Relaxed point defects in Zr3GeO8 (I-42m)

Each is one defect in a periodic cell, named by the atoms that it adds and removes. Nearby atoms may have rearranged, and its site needn't be the most stable one. Unless it was free, the lattice is the bulk crystal's, which may come from another functional.

One O vacancy (Ge5O39Zr15, charge +2), loosely relaxed in r2SCAN:
59
Lattice="7.5223 2.5074 -5.2467 -2.5074 7.5223 -5.2467 7.5223 2.5074 5.2467" pbc="T T T"
O 4.034 9.031 -8.852
Zr 7.564 9.951 -7.968
Zr 5.004 7.496 -7.894
O 1.486 8.509 -6.9
O 6.508 8.563 -6.944
O 6.093 6.111 -6.26
O 3.881 8.895 -6.223
O 8.977 8.947 -6.231
Ge 5.04 5.067 -5.264
Zr 2.454 7.428 -5.326
Zr 7.544 7.559 -5.312
Ge 10.014 10.008 -5.214
Ge 4.64 9.688 -4.85
O -1.017 6.145 -4.353
O 6.225 9.11 -4.406
O 6.148 4.003 -4.342
O 8.966 6.088 -4.284
O 3.978 6.155 -4.323
O 11.12 8.933 -4.314
O 8.973 11.117 -4.27
O 6.503 6.623 -3.654
O 3.589 3.555 -3.559
O 1.603 6.538 -3.617
O 8.538 8.522 -3.62
O 3.63 8.698 -3.65
O 8.484 3.473 -3.433
Zr 7.458 5.088 -2.736
Zr 7.517 10.036 -2.666
Zr 5.062 2.484 -2.593
Zr 2.508 4.996 -2.6
Zr 5.014 7.476 -2.558
Zr 9.973 7.463 -2.633
O 1.004 4.01 -1.663
O 6.089 4.008 -1.674
O 4.039 5.975 -1.66
O 11.01 8.981 -1.701
O 5.97 9.061 -1.721
O 10.818 3.977 -1.568
O 8.99 5.872 -1.604
O 6.416 6.483 -1.002
O 8.601 8.534 -0.997
O 3.51 8.584 -0.978
O 1.419 1.425 -0.898
O 3.616 3.562 -0.914
O 11.486 6.428 -0.911
Zr -0.002 0.014 -0.011
Ge 2.525 2.492 0.021
Zr 5.027 5.012 -0.002
Ge 7.516 7.49 -0.013
Zr 10.112 5.116 0.126
O 6.582 3.748 0.858
O 3.597 1.413 0.992
O 8.64 6.496 0.96
O 9.071 4.081 1.649
O 6.057 6.066 1.602
O 4.058 4.003 1.717
Zr 7.494 5.007 2.616
Zr 4.866 2.477 2.776
O 6.503 3.471 3.532

One Zr vacancy (Ge5O40Zr14, charge -4), loosely relaxed in r2SCAN:
59
Lattice="7.5223 2.5074 -5.2467 -2.5074 7.5223 -5.2467 7.5223 2.5074 5.2467" pbc="T T T"
O 4.06 9.046 -8.758
Zr 4.987 7.465 -7.88
Zr 7.388 10.08 -7.873
O 1.587 8.55 -6.963
O 6.535 8.451 -6.923
O 6.048 6.036 -6.248
O 8.986 8.91 -6.158
O 4.024 8.827 -6.127
Zr 7.56 2.54 -5.185
Ge 5.028 4.993 -5.212
Zr 2.512 7.519 -5.247
Zr 7.496 7.48 -5.183
Ge 10.031 10.027 -5.245
O 3.819 6.005 -4.367
O 5.96 3.761 -4.348
O -1.103 6.034 -4.278
O 9.094 6.263 -4.343
O 6.127 9.004 -4.279
O 11.149 8.982 -4.336
O 8.91 11.07 -4.335
O 8.661 3.531 -3.773
O 6.395 6.496 -3.771
O 3.442 3.498 -3.57
O 1.484 6.602 -3.531
O 3.542 8.442 -3.532
O 8.485 8.502 -3.509
Zr 5.071 2.64 -2.626
Zr 2.449 5.044 -2.62
Zr 9.981 7.384 -2.624
Zr 5.156 7.465 -2.625
Zr 7.556 10.082 -2.631
O 0.938 4.027 -1.657
O 11.011 4.059 -1.742
O 4.033 5.97 -1.736
O 10.954 9 -1.718
O 6.007 9.097 -1.68
O 6.038 3.879 -1.477
O 9.005 6.153 -1.471
O 1.474 1.484 -1.001
O 3.531 3.612 -0.973
O 11.515 6.412 -0.971
O 8.772 3.446 -0.903
O 6.274 6.576 -0.902
O 3.549 8.637 -0.914
O 8.515 8.724 -0.879
Zr 5.058 4.981 -0.061
Zr 9.993 5.045 -0.063
Ge 2.498 2.523 0.036
Ge 7.542 2.514 -0.035
Ge 7.508 7.506 -0.04
O 3.711 1.513 0.877
O 6.504 3.538 0.999
O 8.548 6.485 0.999
O 4.09 4.021 1.678
O 9.048 4.077 1.657
O 6.002 5.951 1.656
Zr 5.077 2.472 2.627
Zr 7.522 5.015 2.619
O 6.588 3.491 3.59

One Zr vacancy (Ge5O40Zr14, charge -3, atomic moments summing to 0.9 μB), relaxed in r2SCAN:
59
Lattice="7.5223 2.5074 -5.2467 -2.5074 7.5223 -5.2467 7.5223 2.5074 5.2467" pbc="T T T"
O 4.063 9.037 -8.779
Zr 4.994 7.462 -7.878
Zr 7.425 10.079 -7.857
O 1.575 8.552 -6.952
O 6.542 8.457 -6.944
O 6.053 6.045 -6.249
O 8.976 8.927 -6.168
O 4.014 8.848 -6.148
Zr 7.551 2.524 -5.216
Ge 5.041 5.005 -5.203
Zr 2.515 7.521 -5.248
Zr 7.499 7.493 -5.206
Ge 10.03 10.029 -5.246
O 5.982 3.776 -4.334
O -1.109 6.02 -4.317
O 3.837 6.016 -4.347
O 9.075 6.231 -4.32
O 6.132 9.01 -4.308
O 11.134 8.976 -4.326
O 8.928 11.08 -4.324
O 8.671 3.502 -3.788
O 6.393 6.503 -3.783
O 3.45 3.493 -3.551
O 1.486 6.588 -3.542
O 3.54 8.456 -3.546
O 8.486 8.505 -3.528
Zr 5.069 2.606 -2.641
Zr 2.451 5.038 -2.616
Zr 9.981 7.414 -2.621
Zr 5.124 7.465 -2.626
Zr 7.551 10.084 -2.635
O 0.948 4.023 -1.651
O 11.015 4.062 -1.721
O 4.026 5.973 -1.717
O 10.966 9.006 -1.706
O 6 9.086 -1.703
O 6.011 3.879 -1.468
O 9.011 6.166 -1.452
O 1.469 1.47 -1.002
O 8.749 3.47 -0.923
O 3.519 3.62 -0.934
O 11.522 6.41 -0.94
O 6.293 6.559 -0.921
O 3.556 8.624 -0.926
O 8.525 8.717 -0.899
Ge 7.53 7.493 -0.054
Ge 2.489 2.501 0.044
Ge 7.532 2.525 -0.041
Zr 5.038 4.989 -0.034
Zr 10.004 5.043 -0.04
O 3.702 1.503 0.898
O 6.491 3.543 0.997
O 8.557 6.482 1.005
O 4.08 4.032 1.698
O 9.044 4.071 1.653
O 6.007 5.958 1.654
Zr 5.076 2.479 2.63
Zr 7.525 5.014 2.622
O 6.582 3.494 3.589

One Ge vacancy (Ge4O40Zr15, charge -4), loosely relaxed in r2SCAN:
59
Lattice="7.5223 2.5074 -5.2467 -2.5074 7.5223 -5.2467 7.5223 2.5074 5.2467" pbc="T T T"
O 4.018 9.048 -8.871
Zr 4.954 7.639 -7.751
Zr 7.508 10.068 -7.805
O 1.372 8.502 -6.99
O 6.56 8.497 -6.891
O 3.754 8.836 -6.336
O 8.951 8.945 -6.177
O 6.083 6.07 -6.127
Zr 2.52 7.591 -5.331
Ge 10.065 10.019 -5.291
Ge 5.004 4.978 -5.206
Zr 7.45 7.535 -5.165
O 8.976 11.1 -4.369
O 6.077 3.88 -4.29
O -1.059 6.148 -4.287
O 3.931 6.09 -4.318
O 8.934 6.07 -4.305
O 11.127 8.973 -4.306
O 6.205 8.769 -4.162
O 3.519 3.502 -3.55
O 8.524 3.491 -3.628
O 11.459 6.517 -3.595
O 3.484 8.484 -3.606
O 8.602 8.528 -3.596
O 6.543 6.388 -3.504
O 1.5 6.53 -3.549
Zr 5.055 7.535 -2.692
Zr 7.406 9.968 -2.747
Zr 5.027 2.465 -2.561
Zr 2.507 5.014 -2.626
Zr 10.028 7.521 -2.624
Zr 7.583 4.895 -2.506
O 0.993 4.005 -1.701
O 11.164 4.035 -1.747
O 4.02 6.023 -1.699
O 9.022 6.092 -1.654
O 11.033 8.951 -1.656
O 5.976 4.038 -1.646
O 5.997 9.032 -1.627
O 8.782 3.696 -1.091
O 1.372 1.446 -0.963
O 3.641 8.582 -0.963
O 3.582 3.591 -0.932
O 11.478 6.426 -0.944
O 6.447 6.467 -0.881
O 8.575 8.618 -0.946
Zr 10.019 4.94 -0.086
Ge 2.471 2.515 -0.044
Ge 7.53 7.556 0.039
Zr 5.016 10.027 -0.002
Zr 5.088 5.003 0.083
O 3.563 1.435 0.876
O 8.606 6.443 0.926
O 6.332 3.765 1.086
O 9.055 4.053 1.641
O 5.996 6.149 1.741
Zr 5.134 2.567 2.499
Zr 7.482 5.003 2.554
O 6.539 3.508 3.622

One Ge vacancy (Ge4O40Zr15, charge -3, atomic moments summing to 0.8 μB), loosely relaxed in r2SCAN:
59
Lattice="7.5223 2.5074 -5.2467 -2.5074 7.5223 -5.2467 7.5223 2.5074 5.2467" pbc="T T T"
O 4.006 9.028 -8.875
Zr 4.967 7.611 -7.774
Zr 7.486 10.03 -7.792
O 1.365 8.516 -6.965
O 6.547 8.479 -6.878
O 3.762 8.835 -6.334
O 8.943 8.962 -6.177
O 6.107 6.063 -6.131
Zr 2.53 7.587 -5.339
Ge 10.033 10.045 -5.275
Ge 5.007 4.976 -5.23
Zr 7.473 7.535 -5.143
O 6.071 3.866 -4.321
O -1.093 6.097 -4.271
O 3.941 6.089 -4.329
O 9.003 6.091 -4.272
O 11.116 8.975 -4.344
O 8.95 11.107 -4.338
O 6.214 8.776 -4.17
O 8.521 3.475 -3.615
O 3.509 8.504 -3.617
O 8.619 8.524 -3.579
O 3.501 3.504 -3.545
O 6.57 6.385 -3.511
O 1.495 6.546 -3.549
Zr 5.09 7.555 -2.728
Zr 7.428 9.962 -2.731
Zr 5.019 2.456 -2.575
Zr 2.512 5.035 -2.648
Zr 10.062 7.484 -2.637
Zr 7.595 4.893 -2.5
O 1.012 4.039 -1.668
O 5.971 4.037 -1.655
O 11.113 4.016 -1.715
O 4.03 6.046 -1.718
O 11.031 8.95 -1.681
O 9.026 6.092 -1.637
O 6.001 9.032 -1.619
O 8.747 3.699 -1.054
O 3.591 8.611 -0.969
O 1.355 1.48 -0.931
O 3.576 3.611 -0.936
O 11.47 6.417 -0.948
O 6.446 6.467 -0.892
O 8.578 8.617 -0.938
Zr 9.99 4.949 -0.057
Ge 2.496 2.516 -0.026
Zr 15.029 5.016 -0.01
Zr 4.996 5.086 -0.035
Ge 7.527 7.559 0.03
O 3.589 1.452 0.9
O 6.36 3.776 0.977
O 8.581 6.449 0.956
O 4.069 4.031 1.655
O 9.031 4.04 1.667
O 5.963 6.024 1.737
Zr 5.062 2.471 2.574
Zr 7.546 5.068 2.623
O 6.548 3.494 3.532

One Ge vacancy (Ge4O40Zr15, charge -5, atomic moments summing to 0.8 μB), loosely relaxed in r2SCAN:
59
Lattice="7.5223 2.5074 -5.2467 -2.5074 7.5223 -5.2467 7.5223 2.5074 5.2467" pbc="T T T"
O 4.035 9.044 -8.871
Zr 7.512 10.089 -7.817
Zr 4.963 7.636 -7.741
O 1.349 8.512 -6.972
O 6.577 8.49 -6.892
O 3.738 8.869 -6.333
O 8.952 8.944 -6.18
O 6.088 6.04 -6.137
Zr 2.521 7.587 -5.336
Ge 10.069 10.011 -5.293
Zr 7.523 2.51 -5.245
Ge 5.004 4.969 -5.203
Zr 7.441 7.53 -5.169
O 8.989 11.099 -4.361
O 6.057 3.863 -4.288
O 3.935 6.087 -4.32
O 8.945 6.08 -4.306
O -1.046 6.161 -4.29
O 11.114 8.962 -4.302
O 6.198 8.788 -4.147
O 3.508 3.51 -3.56
O 8.505 3.486 -3.622
O 1.508 6.521 -3.557
O 11.468 6.515 -3.591
O 3.469 8.478 -3.607
O 8.594 8.53 -3.595
O 6.536 6.39 -3.516
Zr 5.059 7.537 -2.692
Zr 7.409 9.967 -2.74
Zr 5.026 2.445 -2.572
Zr 2.508 5.012 -2.624
Zr 10.03 7.52 -2.639
Zr 7.573 4.897 -2.486
O 0.994 3.999 -1.709
O 11.184 4.028 -1.729
O 4.015 6.033 -1.705
O 9.034 6.088 -1.657
O 11.023 8.956 -1.658
O 5.953 4.044 -1.647
O 5.992 9.05 -1.629
O 8.808 3.654 -1.084
O 1.36 1.458 -0.959
O 3.648 8.575 -0.959
O 8.578 8.612 -0.955
O 3.58 3.594 -0.936
O 11.474 6.435 -0.948
O 6.434 6.514 -0.898
Zr 10.015 4.949 -0.092
Ge 2.471 2.523 -0.048
Ge 7.531 7.567 0.039
Zr 5.109 5.004 0.08
O 3.551 1.436 0.885
O 8.605 6.454 0.922
O 6.338 3.728 1.112
O 9.075 4.057 1.633
O 6.008 6.145 1.736
Zr 5.132 2.568 2.509
Zr 7.481 4.989 2.549
O 6.535 3.5 3.629

One interstitial O atom (Ge5O41Zr15, charge -2), loosely relaxed in r2SCAN:
61
Lattice="7.5223 2.5074 -5.2467 -2.5074 7.5223 -5.2467 7.5223 2.5074 5.2467" pbc="T T T"
Zr 4.961 10.008 -10.441
O 4.096 9.017 -8.733
Zr 5.055 7.406 -7.897
Zr 7.45 10.055 -7.825
O 1.475 8.482 -6.947
O 6.519 8.496 -6.87
O 6.059 6.06 -6.272
O 9 8.961 -6.271
O 3.897 8.946 -6.147
Zr 2.493 7.522 -5.252
Ge 5.02 10.001 -5.25
Ge 5.019 5.046 -5.168
Zr 7.536 7.517 -5.171
Ge 10.044 9.981 -5.17
O 3.619 5.946 -4.455
O 5.967 3.718 -4.375
O 11.429 9.063 -4.448
O 9.133 11.34 -4.395
O -1.086 6.072 -4.278
O 8.97 6.107 -4.301
O 6.091 8.914 -4.282
O 6.035 6.117 -3.872
O 9.007 8.935 -3.878
O 1.405 6.565 -3.598
O 3.456 3.502 -3.491
O 8.47 3.572 -3.522
O 11.519 6.565 -3.544
O 3.536 8.457 -3.543
O 7.549 7.503 -2.93
Zr 2.483 5.104 -2.656
Zr 5.025 2.495 -2.645
Zr 7.483 5.197 -2.647
Zr 5.124 7.547 -2.583
Zr 9.906 7.483 -2.596
Zr 7.568 9.835 -2.63
O 4.092 5.962 -1.764
O 10.964 9.052 -1.77
O 6.075 4.03 -1.695
O 11.016 4.028 -1.697
O 1.017 4.016 -1.63
O 9.081 5.922 -1.598
O 5.985 9.09 -1.589
O 1.385 1.459 -0.876
O 8.68 3.516 -0.865
O 3.645 3.565 -0.906
O 6.456 6.433 -0.92
O 11.487 6.443 -0.938
O 3.596 8.562 -0.942
O 8.601 8.588 -0.918
Ge 2.524 2.51 -0.009
Zr 5.049 4.989 -0.005
Zr 10.112 5.011 0.043
Ge 7.53 7.506 0.052
O 3.602 1.452 0.939
O 6.448 3.537 0.946
O 8.629 6.435 0.965
O 6.137 5.951 1.647
O 9.113 3.933 1.726
Zr 5.022 2.503 2.64
Zr 7.611 4.966 2.668
O 6.562 3.466 3.557

One interstitial O atom (Ge5O41Zr15, charge -1, atomic moments summing to 0.9 μB), loosely relaxed in r2SCAN:
61
Lattice="7.5223 2.5074 -5.2467 -2.5074 7.5223 -5.2467 7.5223 2.5074 5.2467" pbc="T T T"
Zr 4.968 10.012 -10.457
O 4.081 9.023 -8.759
Zr 5.048 7.447 -7.891
Zr 7.481 10.045 -7.848
O 1.481 8.495 -6.928
O 6.528 8.507 -6.887
O 6.073 6.077 -6.233
O 3.905 8.944 -6.162
O 8.987 8.946 -6.23
Zr 2.495 7.517 -5.254
Ge 5.017 10.011 -5.262
Ge 5.021 5.032 -5.193
Zr 7.536 7.514 -5.204
Ge 10.041 9.989 -5.19
O 5.982 3.761 -4.359
O 3.724 5.992 -4.397
O 11.338 9.025 -4.397
O 9.091 11.271 -4.363
O -1.083 6.078 -4.29
O 8.978 6.097 -4.307
O 6.088 8.927 -4.303
O 6.139 6.159 -3.766
O 8.924 8.871 -3.767
O 1.439 6.542 -3.596
O 11.551 6.553 -3.554
O 3.516 8.472 -3.555
O 3.465 3.494 -3.514
O 8.486 3.542 -3.55
O 7.529 7.507 -3.017
Zr 5.024 2.494 -2.639
Zr 2.494 5.066 -2.645
Zr 7.533 5.1 -2.607
Zr 5.056 7.546 -2.586
Zr 10.003 7.478 -2.59
Zr 7.529 9.92 -2.604
O 6.061 4.017 -1.682
O 11.025 4.015 -1.684
O 4.07 5.973 -1.724
O 10.992 9.047 -1.727
O 1.011 4.009 -1.645
O 9.107 5.933 -1.619
O 5.957 9.086 -1.615
O 1.409 1.436 -0.91
O 3.633 3.57 -0.918
O 8.639 3.554 -0.909
O 6.471 6.439 -0.945
O 11.475 6.455 -0.943
O 3.589 8.561 -0.944
O 8.589 8.579 -0.946
Ge 2.524 2.502 -0.017
Zr 5.051 4.994 -0.006
Zr 10.099 5.008 0.034
Ge 7.53 7.508 0.044
O 3.596 1.442 0.943
O 6.456 3.55 0.946
O 8.628 6.433 0.952
O 6.107 5.978 1.648
O 9.091 3.961 1.699
Zr 5.024 2.496 2.636
Zr 7.581 4.976 2.645
O 6.546 3.483 3.567

One interstitial O atom (Ge5O41Zr15, charge -3, atomic moments summing to 0.8 μB), loosely relaxed in r2SCAN:
61
Lattice="7.5223 2.5074 -5.2467 -2.5074 7.5223 -5.2467 7.5223 2.5074 5.2467" pbc="T T T"
O 4.083 9.03 -8.733
Zr 5.061 7.391 -7.921
Zr 7.441 10.045 -7.791
O 1.441 8.486 -6.947
O 6.489 8.486 -6.88
O 6.013 6.013 -6.332
O 9.039 8.991 -6.316
O 3.866 8.96 -6.14
Zr 2.472 7.521 -5.265
Zr 7.484 2.51 -5.184
Ge 4.985 5.062 -5.18
Zr 7.516 7.476 -5.153
Ge 5.018 9.98 -5.24
Ge 10.061 9.962 -5.176
O 3.525 5.894 -4.505
O 11.501 9.102 -4.494
O 5.969 3.763 -4.37
O 9.107 11.286 -4.382
O -1.097 6.069 -4.28
O 9.094 6.124 -4.215
O 6.024 8.918 -4.21
O 5.906 6.186 -3.888
O 9.099 8.879 -3.865
O 1.365 6.562 -3.622
O 3.46 3.489 -3.484
O 8.459 3.558 -3.494
O 11.583 6.599 -3.528
O 3.503 8.426 -3.538
O 7.534 7.493 -2.943
Zr 7.447 5.25 -2.757
Zr 2.47 5.123 -2.672
Zr 7.61 9.796 -2.71
Zr 5.027 2.504 -2.624
Zr 9.926 7.424 -2.555
Zr 5.127 7.601 -2.538
O 4.097 5.954 -1.79
O 10.961 9.065 -1.791
O 6.112 4.037 -1.704
O 11.009 4.048 -1.704
O 1.047 4.011 -1.636
O 9.025 5.889 -1.565
O 6.041 9.132 -1.559
O 3.69 3.552 -0.899
O 11.465 6.428 -0.943
O 6.438 6.462 -0.939
O 3.601 8.581 -0.94
O 8.609 8.568 -0.938
O 1.329 1.531 -0.813
O 8.748 3.445 -0.806
Ge 2.543 2.529 0
Zr 5.079 4.991 -0.02
Ge 7.529 7.508 0.049
Zr 10.09 4.992 0.054
O 3.613 1.46 0.94
O 6.458 3.536 0.943
O 8.637 6.444 0.964
O 6.176 5.963 1.616
O 9.123 3.948 1.764
Zr 5.025 2.492 2.629
Zr 7.612 4.971 2.696
O 6.569 3.444 3.553

One interstitial Zr atom (Ge5O40Zr16, charge +4), loosely relaxed in r2SCAN:
61
Lattice="7.5223 2.5074 -5.2467 -2.5074 7.5223 -5.2467 7.5223 2.5074 5.2467" pbc="T T T"
O 3.964 9.083 -8.849
Zr 4.978 7.562 -7.957
Zr 7.503 10.073 -7.812
O 3.487 6.655 -6.87
O 6.442 8.539 -6.914
O 1.368 8.595 -6.764
O 6.045 6.081 -6.223
O 3.876 9.03 -6.184
O 8.899 9.061 -6.098
Ge 9.954 10.341 -5.314
Ge 5.028 4.993 -5.218
Zr 7.145 7.524 -5.247
Zr 10.022 7.542 -5.201
Zr 2.53 7.609 -5.203
O 8.951 5.941 -4.419
O 11.095 9.146 -4.422
O 6.129 3.964 -4.292
O -1.133 6.107 -4.295
O 3.91 6.09 -4.313
O 6.061 8.986 -4.27
O 8.899 11.1 -4.141
O 3.55 3.488 -3.633
O 8.559 3.5 -3.608
O 6.425 6.516 -3.587
O 1.442 6.58 -3.637
O 11.435 6.774 -3.621
O 8.615 8.311 -3.625
O 3.497 8.552 -3.553
Zr 2.497 5.037 -2.962
Zr 7.544 5.014 -2.707
Zr 7.524 9.972 -2.65
Zr 5.013 2.503 -2.564
Zr 4.935 7.518 -2.545
Zr 10.018 7.539 -2.226
O 6.076 4.038 -1.665
O 6.023 9.007 -1.682
O 1.107 4.193 -1.6
O 3.89 5.876 -1.602
O 9.032 5.921 -1.621
O 11.151 3.978 -1.517
O 1.363 1.382 -1.01
O 6.468 6.499 -0.975
O 3.632 8.689 -1.01
O 8.634 3.545 -0.939
O 11.443 6.476 -0.939
O 8.593 8.607 -0.945
O 3.619 3.514 -0.85
Ge 2.561 2.237 -0.062
Ge 7.512 2.525 -0.012
Zr 9.989 4.963 0.041
Zr 5.37 5.057 -0.001
Ge 7.49 7.582 0.031
O 8.611 6.484 0.932
O 6.457 3.589 0.978
O 3.621 1.476 1.106
O 9.02 4.027 1.694
O 6.101 6.064 1.656
Zr 4.997 2.604 2.604
Zr 7.582 5.06 2.703
O 6.494 3.577 3.571
Zr 7.513 2.525 5.23

One interstitial Zr atom (Ge5O40Zr16, charge +3, atomic moments summing to 0.8 μB), loosely relaxed in r2SCAN:
61
Lattice="7.5223 2.5074 -5.2467 -2.5074 7.5223 -5.2467 7.5223 2.5074 5.2467" pbc="T T T"
O 3.971 9.097 -8.834
Zr 4.983 7.565 -7.944
Zr 7.519 10.074 -7.801
O 3.493 6.641 -6.87
O 6.462 8.538 -6.914
O 1.385 8.561 -6.781
O 6.061 6.089 -6.226
O 3.885 9.022 -6.177
O 8.904 9.11 -6.119
Zr 7.514 2.526 -5.256
Ge 9.966 10.344 -5.3
Ge 5.036 5.009 -5.228
Zr 7.247 7.529 -5.247
Zr 10.018 7.542 -5.217
Zr 2.533 7.593 -5.208
O 8.951 5.908 -4.394
O 11.093 9.177 -4.398
O 6.13 3.969 -4.301
O -1.133 6.102 -4.3
O 3.92 6.096 -4.312
O 6.073 8.99 -4.269
O 8.899 11.124 -4.153
O 3.548 3.497 -3.634
O 8.553 3.484 -3.591
O 6.443 6.52 -3.59
O 1.448 6.574 -3.635
O 11.441 6.745 -3.604
O 8.604 8.343 -3.604
O 3.498 8.543 -3.55
Zr 2.497 5.035 -2.935
Zr 7.536 5.009 -2.695
Zr 7.519 9.968 -2.655
Zr 4.997 2.502 -2.555
Zr 4.95 7.508 -2.555
Zr 10.019 7.541 -2.264
O 6.054 4.039 -1.669
O 6.018 9.004 -1.681
O 1.1 4.179 -1.619
O 3.896 5.89 -1.617
O 9.025 5.935 -1.621
O 11.133 4.013 -1.536
O 1.365 1.368 -1.007
O 6.453 6.491 -0.979
O 3.626 8.704 -1.008
O 3.613 3.466 -0.871
O 8.627 3.554 -0.932
O 11.444 6.485 -0.933
O 8.593 8.597 -0.935
Ge 2.549 2.233 -0.051
Ge 7.511 2.527 0.001
Zr 5.279 5.049 0.001
Zr 9.988 4.98 0.038
Ge 7.48 7.566 0.021
O 8.602 6.48 0.931
O 6.447 3.585 0.981
O 3.621 1.451 1.093
O 9.023 4.034 1.697
O 6.08 6.061 1.656
Zr 5.002 2.607 2.593
Zr 7.568 5.068 2.688
O 6.498 3.577 3.57

One interstitial Ge atom (Ge6O40Zr15, charge +4), loosely relaxed in r2SCAN:
61
Lattice="7.5223 2.5074 -5.2467 -2.5074 7.5223 -5.2467 7.5223 2.5074 5.2467" pbc="T T T"
O 4.049 8.988 -8.913
Zr 4.959 7.443 -8.003
Zr 7.365 10.06 -7.908
O 3.273 6.868 -7.065
O 6.465 8.465 -6.99
O 8.732 11.181 -6.678
O 5.916 5.976 -6.425
O 3.891 9.066 -6.186
O 9.127 8.556 -5.847
Zr 7.261 7.358 -5.485
Ge 9.967 10.157 -5.462
Zr 2.464 7.738 -5.155
Ge 5.103 5.024 -5.107
O 3.588 5.899 -4.664
O 8.864 6.035 -4.558
O 11.193 9.012 -4.558
Ge 10.031 7.522 -4.416
O 6.106 3.824 -4.3
O -1.093 6.205 -4.299
O 6.145 8.873 -4.342
O 9.003 10.92 -4.146
O 6.233 6.325 -3.893
O 8.491 3.552 -3.668
O 3.515 8.638 -3.612
O 3.507 3.368 -3.419
O 1.508 6.664 -3.421
O 11.296 6.861 -3.242
O 8.765 8.183 -3.243
Zr 7.577 5.089 -2.758
Zr 5.171 2.475 -2.659
Zr 2.507 5.017 -2.72
Zr 5.043 7.67 -2.683
Zr 7.681 9.952 -2.575
O 0.879 4.009 -1.915
O 4.133 6.024 -1.913
O 9.262 5.676 -1.814
O 6.068 4.075 -1.743
O 6.07 9.086 -1.727
Zr 10.032 7.526 -1.485
O 3.803 1.355 -1.431
O 6.616 6.559 -1.176
O 1.313 1.442 -1.032
O 3.697 8.59 -1.034
O 8.64 3.475 -0.941
O 11.578 6.245 -0.765
O 8.479 8.794 -0.766
O 3.405 3.981 -0.604
Ge 2.567 2.38 -0.213
Zr 5.268 5.176 -0.235
Ge 7.521 2.507 0.058
Zr 10.073 4.793 0.094
Ge 7.433 7.512 0.141
O 8.944 6.631 0.586
O 6.391 3.664 0.906
O 3.534 1.615 1.101
O 6.304 6.213 1.351
O 9.023 3.899 1.639
Zr 7.491 4.868 2.566
Zr 4.857 2.584 2.669
O 6.464 3.452 3.52
Zr 7.522 2.509 5.177

One interstitial Ge atom (Ge6O40Zr15, charge +2), loosely relaxed in r2SCAN:
61
Lattice="7.5223 2.5074 -5.2467 -2.5074 7.5223 -5.2467 7.5223 2.5074 5.2467" pbc="T T T"
O 4.025 9.148 -8.838
Zr 4.95 7.59 -7.945
Zr 7.499 10.051 -7.847
O 3.514 6.564 -6.883
O 1.526 8.419 -6.892
O 6.503 8.493 -6.938
O 6.029 6.066 -6.221
O 3.93 8.962 -6.199
O 8.916 9.092 -6.1
Ge 9.899 10.495 -5.442
Zr 7.283 7.422 -5.29
Ge 5.014 10.017 -5.253
Ge 4.996 5.005 -5.204
Zr 2.51 7.551 -5.208
Ge 9.983 7.921 -4.994
O 11.038 9.361 -4.445
O 6.117 3.973 -4.304
O 8.834 5.934 -4.341
O -1.089 6.122 -4.3
O 3.9 6.097 -4.31
O 6.105 8.941 -4.304
O 8.897 11.201 -4.191
O 3.501 3.529 -3.579
O 8.527 3.487 -3.568
O 6.46 6.523 -3.605
O 8.667 8.395 -3.601
O 3.512 8.561 -3.607
O 1.505 6.553 -3.544
O 11.517 6.671 -3.499
Zr 2.506 5.014 -2.696
Zr 7.505 5.007 -2.677
Zr 4.978 2.492 -2.569
Zr 4.993 7.557 -2.615
Zr 7.534 10.017 -2.63
Zr 10.042 7.455 -2.253
O 6.051 4.012 -1.668
O 0.978 4.067 -1.668
O 4.028 5.999 -1.714
O 6.072 9.009 -1.669
O 9.028 5.882 -1.6
O 11.182 3.957 -1.522
O 3.671 8.77 -1.061
O 1.483 1.373 -0.975
O 6.451 6.44 -0.974
O 3.73 3.359 -0.94
O 8.657 3.514 -0.928
O 11.427 6.437 -0.884
O 8.628 8.518 -0.906
Zr 5.103 4.987 -0.068
Zr 0.045 0.062 -0.022
Ge 2.516 2.436 0.004
Ge 7.466 7.517 0.026
Zr 9.956 4.995 0.084
O 6.437 3.586 0.925
O 8.571 6.449 0.964
O 3.571 1.446 1.051
O 5.97 6.051 1.603
O 8.997 4.005 1.692
Zr 5.045 2.584 2.579
Zr 7.496 5.081 2.601
O 6.533 3.58 3.554

One interstitial Ge atom (Ge6O40Zr15, charge +3, atomic moments summing to 0.8 μB), loosely relaxed in r2SCAN:
61
Lattice="7.5223 2.5074 -5.2467 -2.5074 7.5223 -5.2467 7.5223 2.5074 5.2467" pbc="T T T"
O 4.03 9.133 -8.836
Zr 4.948 7.569 -7.945
Zr 7.433 10.061 -7.893
O 6.488 8.508 -6.957
O 3.491 6.659 -6.835
O 1.429 8.545 -6.809
O 6.003 6.06 -6.254
O 3.892 9.018 -6.182
O 9.026 8.831 -6.027
Zr 7.274 7.433 -5.357
Ge 9.917 10.336 -5.448
Ge 5.011 5.008 -5.185
Zr 2.511 7.607 -5.164
Ge 10.039 7.698 -4.759
O 8.986 6.085 -4.508
O 11.095 9.267 -4.44
O 6.112 3.957 -4.296
O 3.878 6.083 -4.318
O -1.092 6.17 -4.302
O 6.116 8.936 -4.321
O 8.917 11.083 -4.191
O 8.552 3.589 -3.653
O 6.489 6.505 -3.653
O 3.504 3.48 -3.581
O 3.521 8.599 -3.59
O 1.503 6.593 -3.501
O 11.387 6.802 -3.496
O 8.746 8.321 -3.517
Zr 2.513 5.011 -2.69
Zr 7.485 5.012 -2.666
Zr 5.004 2.502 -2.587
Zr 5.014 7.56 -2.636
Zr 7.552 10.002 -2.629
Zr 10.021 7.503 -2.027
O 6.035 4.043 -1.678
O 0.941 4.057 -1.735
O 4.05 6.021 -1.737
O 6.055 9.033 -1.692
O 9.056 5.819 -1.621
O 11.19 3.834 -1.501
O 1.411 1.394 -1.029
O 3.63 3.528 -0.974
O 8.624 3.497 -0.955
O 6.483 6.489 -1.008
O 3.643 8.733 -1.044
O 11.458 6.406 -0.877
O 8.594 8.574 -0.855
Ge 2.558 2.374 -0.121
Zr 5.13 5.089 -0.094
Zr 0.005 0.051 -0.045
Ge 7.501 2.514 0.025
Zr 9.981 4.928 0.086
Ge 7.46 7.52 0.082
O 6.393 3.615 0.935
O 8.625 6.453 0.926
O 3.591 1.526 1.053
O 6.036 6.109 1.563
O 8.99 3.958 1.657
Zr 4.998 2.584 2.603
Zr 7.501 5.045 2.579
O 6.492 3.566 3.544
